Relaxed surfaces of InHf3N2 (P63/mmc)

Miller indices refer to the conventional cell with roughly a = 3.2 Å, c = 20.2 Å. A slab's termination, or an adsorbate's site, needn't be the most stable one. Unless it was free, the lattice is the bulk crystal's, which may come from another functional.

A (10-11) slab (24 Hf, 8 In and 16 N atoms), relaxed in r2SCAN with the first 24 atoms held:
48
Lattice="3.2006 0 0 1.6003 20.4461 0 0 0 28.8558" pbc="T T F"
N 3.201 10.803 12.022
Hf 1.6 19.695 12.306
N 1.6 8.14 12.59
In 3.201 4.266 12.992
N 3.201 18.3 13.048
Hf 1.6 11.992 13.117
Hf 1.6 1.706 13.575
Hf 3.201 9.284 13.679
Hf 1.6 16.861 13.783
Hf 1.6 6.575 14.241
N 3.201 0.267 14.31
In 3.201 14.301 14.366
N 1.6 10.428 14.768
Hf 3.201 19.319 15.052
N 3.201 7.764 15.336
In 1.6 3.89 15.739
N 1.6 17.924 15.794
Hf 3.201 11.616 15.863
Hf 3.201 1.331 16.321
Hf 1.6 8.908 16.425
Hf 3.201 16.485 16.53
Hf 3.201 6.199 16.987
In 1.6 13.925 17.112
N 3.201 20.337 17.057
In 3.201 5.017 7.56
Hf 1.6 2.382 8.23
N 3.201 0.974 8.729
Hf 1.6 7.373 8.917
Hf 3.201 20.159 9.65
N 3.201 8.597 9.782
In 1.6 4.644 10.246
N 1.6 18.639 10.256
Hf 3.201 2.101 10.823
Hf 1.6 9.578 11.005
Hf 3.201 17.354 11.055
Hf 3.201 6.935 11.481
In 1.6 14.7 11.506
N 1.6 0.658 11.577
N 3.201 10.057 17.499
Hf 1.6 18.879 17.7
N 1.6 7.272 18.079
N 3.201 17.62 18.615
Hf 1.6 11.278 18.659
Hf 3.201 8.573 19.047
Hf 1.6 16.215 19.118
In 3.201 13.705 19.969
N 1.6 9.525 20.281
Hf 3.201 10.73 21.098

A (10-16) slab (30 Hf, 10 In and 20 N atoms), relaxed in r2SCAN:
60
Lattice="3.2006 0 0 0 26.2097 0 0 0 25.7117" pbc="T T F"
In 0 12.091 7.417
Hf 1.6 1.766 7.786
N 0 6.344 8.118
Hf 0 4.329 8.549
Hf 1.6 14.45 8.452
N 0 15.93 8.522
N 0 19.063 8.718
Hf 1.6 17.515 8.819
Hf 1.6 20.504 8.997
N 0 2.157 9.239
Hf 1.6 6.954 9.163
In 1.6 10.068 9.389
In 0 23.073 9.53
Hf 0 26.191 9.742
N 1.6 4.797 10.109
Hf 0 12.51 10.489
N 1.6 14.156 10.605
Hf 1.6 2.537 10.725
Hf 0 15.712 10.856
N 1.6 17.285 10.943
Hf 0 18.898 11.089
N 1.6 0.391 11.324
Hf 0 5.115 11.611
In 0 8.175 11.639
In 1.6 21.394 11.856
Hf 1.6 24.409 11.862
N 0 2.981 12.274
Hf 1.6 10.681 12.519
N 0 12.308 12.672
Hf 0 0.793 12.856
Hf 1.6 13.898 12.856
N 0 15.488 13.04
Hf 1.6 17.115 13.192
N 0 24.815 13.438
Hf 1.6 3.387 13.85
In 1.6 6.402 13.855
In 0 19.621 14.073
Hf 0 22.681 14.101
N 1.6 1.195 14.387
Hf 0 8.898 14.623
N 1.6 10.511 14.769
Hf 0 12.084 14.856
Hf 1.6 25.259 14.986
N 1.6 13.64 15.107
Hf 0 15.286 15.223
N 1.6 22.999 15.603
Hf 0 1.605 15.969
In 0 4.723 16.182
In 1.6 17.727 16.323
Hf 1.6 20.842 16.548
N 0 25.639 16.472
Hf 1.6 7.292 16.715
Hf 1.6 10.281 16.893
N 0 8.733 16.993
N 0 11.865 17.19
Hf 0 23.467 17.163
Hf 1.6 13.346 17.26
N 0 21.452 17.593
Hf 1.6 26.03 17.925
In 0 15.705 18.294

A (1 0 -1 12) slab (48 Hf, 16 In and 32 N atoms), relaxed in r2SCAN with the first 55 atoms held:
96
Lattice="3.2006 0 0 0 38.9451 0 0 0 29.7221" pbc="T T F"
In 1.6 0.801 11.825
Hf 0 10.537 11.825
In 1.6 20.273 11.825
Hf 0 30.009 11.825
Hf 1.6 5.235 12.002
N 0 32.254 11.958
Hf 0 34.522 12.13
N 1.6 11.992 12.439
N 0 6.714 12.654
Hf 1.6 23.129 12.963
Hf 0 13.471 13.091
N 1.6 25.398 13.134
Hf 1.6 8.17 13.267
In 0 17.906 13.267
Hf 1.6 27.642 13.267
In 0 37.378 13.267
Hf 0 2.868 13.443
N 1.6 29.887 13.4
Hf 1.6 32.155 13.571
N 0 9.625 13.881
N 1.6 4.347 14.095
Hf 0 20.762 14.404
Hf 1.6 11.104 14.533
N 0 23.03 14.576
Hf 0 5.802 14.709
In 1.6 15.538 14.709
Hf 0 25.275 14.709
In 1.6 35.011 14.709
N 0 27.519 14.842
Hf 1.6 0.5 14.885
Hf 0 29.787 15.013
N 1.6 7.258 15.322
N 0 1.979 15.537
Hf 1.6 18.395 15.846
Hf 0 8.737 15.974
N 1.6 20.663 16.018
Hf 1.6 3.435 16.151
In 0 13.171 16.151
Hf 1.6 22.907 16.151
In 0 32.644 16.151
N 1.6 25.152 16.284
Hf 0 37.078 16.327
Hf 1.6 27.42 16.455
N 0 4.89 16.764
N 1.6 38.557 16.979
Hf 0 16.027 17.288
Hf 1.6 6.369 17.416
N 0 18.295 17.46
Hf 0 1.067 17.592
In 1.6 10.804 17.592
Hf 0 20.54 17.592
In 1.6 30.276 17.592
N 0 22.785 17.725
Hf 1.6 34.711 17.769
Hf 0 25.053 17.897
In 0 27.548 7.426
In 0 8.129 7.493
Hf 0 30.282 8.788
In 1.6 5.716 8.88
In 1.6 25.055 8.917
Hf 1.6 10.041 9.208
N 0 11.491 9.727
Hf 1.6 27.864 10.089
In 0 3.198 10.341
N 1.6 30.12 10.26
In 0 22.645 10.364
Hf 1.6 32.448 10.401
Hf 1.6 12.903 10.498
Hf 0 7.62 10.613
N 0 14.411 10.915
N 1.6 34.434 10.89
N 1.6 9.121 11.201
Hf 0 25.48 11.539
Hf 1.6 15.669 11.714
N 0 27.755 11.693
N 1.6 2.516 18.184
N 0 36.189 18.396
N 1.6 15.864 18.84
Hf 0 4.008 18.88
Hf 1.6 13.551 18.971
Hf 1.6 18.189 19.029
Hf 1.6 37.664 18.976
N 1.6 20.42 19.136
Hf 0 32.497 19.155
Hf 1.6 22.729 19.356
N 0 0.142 19.609
N 1.6 33.775 19.935
N 0 13.756 20.173
Hf 1.6 1.643 20.313
Hf 0 35.291 20.339
Hf 0 15.789 20.466
N 0 18.091 20.538
Hf 0 20.321 20.773
N 1.6 36.727 21.099
Hf 0 38.181 21.557
Hf 1.6 18.007 22.05

A (1 0 -1 11) slab (42 Hf, 14 In and 28 N atoms), relaxed in r2SCAN with the first 41 atoms held:
84
Lattice="3.2006 0 0 1.6003 36.6061 0 0 0 28.8036" pbc="T T F"
N 3.201 7.853 11.763
Hf 3.201 10.126 11.845
N 3.201 21.275 11.929
Hf 3.201 28.044 12.1
In 3.201 32.482 12.102
Hf 1.6 22.754 12.485
In 3.201 13.025 12.869
Hf 3.201 17.463 12.87
N 3.201 24.232 13.041
Hf 3.201 35.381 13.126
N 1.6 1.048 13.208
Hf 1.6 3.296 13.252
N 1.6 5.544 13.296
Hf 1.6 7.817 13.379
N 1.6 18.967 13.463
Hf 1.6 25.736 13.634
In 1.6 30.174 13.636
Hf 3.201 20.445 14.019
In 1.6 10.716 14.403
Hf 1.6 15.154 14.404
N 1.6 21.924 14.575
Hf 1.6 33.073 14.66
N 1.6 35.346 14.742
Hf 3.201 0.988 14.786
N 3.201 3.236 14.83
Hf 3.201 5.509 14.912
N 3.201 16.658 14.997
Hf 3.201 23.427 15.168
In 3.201 27.865 15.169
Hf 1.6 18.136 15.553
In 3.201 8.408 15.936
Hf 3.201 12.846 15.938
N 3.201 19.615 16.109
Hf 3.201 30.764 16.193
N 3.201 33.037 16.276
Hf 3.201 35.285 16.32
N 1.6 0.927 16.364
Hf 1.6 3.2 16.446
N 1.6 14.349 16.531
Hf 1.6 21.118 16.702
In 1.6 25.556 16.703
In 3.201 2.963 7.415
Hf 3.2 5.742 8.668
In 1.601 0.525 8.993
Hf 3.201 22.171 9.967
Hf 1.6 3.372 10.068
N 1.6 5.638 10.142
Hf 1.6 7.985 10.207
N 1.6 23.648 10.361
N 1.6 9.982 10.606
In 1.6 34.781 10.55
Hf 3.201 25.13 11.083
In 1.6 15.584 11.189
Hf 1.6 19.741 11.308
N 1.6 26.683 11.434
Hf 3.201 1.057 11.608
N 3.201 3.334 11.673
Hf 3.201 5.578 11.694
Hf 3.201 15.861 17.105
Hf 1.601 10.534 17.447
In 1.601 6.116 17.647
N 1.6 17.321 17.633
N 1.601 30.648 17.75
Hf 1.6 32.98 17.859
N 1.6 35.201 17.905
Hf 3.201 0.852 17.969
N 3.201 12.054 18.038
Hf 1.601 28.343 17.959
Hf 3.201 18.829 18.27
Hf 1.6 13.544 18.546
In 3.2 3.689 19.02
Hf 3.201 8.43 18.966
N 3.201 14.993 19.151
N 3.201 28.581 19.154
Hf 3.201 30.622 19.374
N 3.201 32.915 19.381
Hf 3.201 35.146 19.551
N 1.601 9.728 19.679
Hf 1.6 16.536 19.782
Hf 3.201 11.253 20.014
In 1.6 1.416 20.589
N 1.601 12.712 20.716
Hf 1.601 32.856 20.887
Hf 3.201 14.176 21.123

A (10-16) slab (30 Hf, 10 In and 20 N atoms), relaxed in r2SCAN with the first 20 atoms held:
60
Lattice="3.2006 0 0 0 26.2097 0 0 0 25.5808" pbc="T T F"
N 1.6 17.233 10.812
Hf 0 18.844 10.94
N 1.6 0.389 11.329
Hf 0 5.153 11.654
In 0 8.225 11.785
In 1.6 21.33 11.785
Hf 1.6 24.401 11.916
N 0 2.956 12.24
Hf 1.6 10.71 12.63
N 0 12.322 12.757
Hf 0 0.793 12.856
Hf 1.6 13.898 12.856
N 0 15.474 12.955
Hf 1.6 17.086 13.082
N 0 24.84 13.471
Hf 1.6 3.394 13.796
In 1.6 6.466 13.927
In 0 19.571 13.927
Hf 0 22.643 14.058
N 1.6 1.197 14.383
In 1.6 25.101 7.359
In 0 11.964 7.463
Hf 1.6 1.883 7.748
N 0 6.394 8.192
Hf 1.6 14.348 8.416
N 0 15.844 8.432
Hf 0 4.38 8.588
N 0 18.995 8.577
Hf 1.6 17.436 8.69
Hf 1.6 20.441 8.889
N 0 2.144 9.211
Hf 1.6 6.986 9.251
In 1.6 10.047 9.495
In 0 23.037 9.486
Hf 0 26.166 9.764
N 1.6 4.825 10.144
Hf 0 12.476 10.531
N 1.6 14.105 10.595
Hf 1.6 2.55 10.717
Hf 0 15.654 10.761
Hf 0 8.945 14.749
N 1.6 10.561 14.867
Hf 0 12.135 14.924
Hf 1.6 25.254 14.998
N 1.6 13.683 15.089
Hf 0 15.341 15.259
N 1.6 22.983 15.571
Hf 0 1.623 15.956
In 0 4.759 16.172
In 1.6 17.751 16.187
Hf 1.6 20.825 16.46
N 0 25.64 16.475
Hf 1.6 7.343 16.813
Hf 1.6 10.361 16.992
N 0 8.807 17.109
Hf 0 23.434 17.13
N 0 11.971 17.229
Hf 1.6 13.513 17.213
N 0 21.419 17.523
Hf 1.6 26.025 17.912
